Relaxed crystal structures

Fe3Ga2(PO4)4 (P-1), relaxed in r2SCAN+U:
{"group": "P-1", "cell": {"a": 5.038, "b": 7.921, "c": 8.217, "alpha": 112.01, "beta": 92.15, "gamma": 100.76}, "sites": [["Fe", "1a", 0, 0, 0], ["Ga", "2i", 0.1081, 0.2445, 0.7696], ["Fe", "2i", 0.3492, 0.579, 0.3374], ["P", "2i", 0.1471, 0.1971, 0.4321], ["P", "2i", 0.358, 0.6928, 0.9792], ["O", "2i", 0.0665, 0.0112, 0.2705], ["O", "2i", 0.0889, 0.7511, 0.4589], ["O", "2i", 0.2052, 0.6611, 0.1319], ["O", "2i", 0.2353, 0.8197, 0.9166], ["O", "2i", 0.2881, 0.347, 0.3738], ["O", "2i", 0.3283, 0.4991, 0.827], ["O", "2i", 0.3337, 0.2274, 0.9563], ["O", "2i", 0.3423, 0.1778, 0.5745]]}

LiSrTaF8 (I-4), no spin, relaxed in r2SCAN+U:
{"group": "I-4", "cell": {"a": 5.089, "c": 11.253}, "sites": [["Li", "2a", 0, 0, 0], ["Sr", "2c", 0, 0.5, 0.25], ["Ta", "2b", 0, 0, 0.5], ["F", "8g", 0.1395, 0.197, 0.6409], ["F", "8g", 0.1923, 0.7122, 0.0605]]}

Li2SrHfF8 (I-4), no spin, relaxed in r2SCAN+U:
{"group": "I-4", "cell": {"a": 5.158, "c": 10.92}, "sites": [["Li", "2a", 0, 0, 0], ["Li", "2d", 0, 0.5, 0.75], ["Sr", "2c", 0, 0.5, 0.25], ["Hf", "2b", 0, 0, 0.5], ["F", "8g", 0.1303, 0.215, 0.6577], ["F", "8g", 0.1855, 0.7116, 0.0635]]}
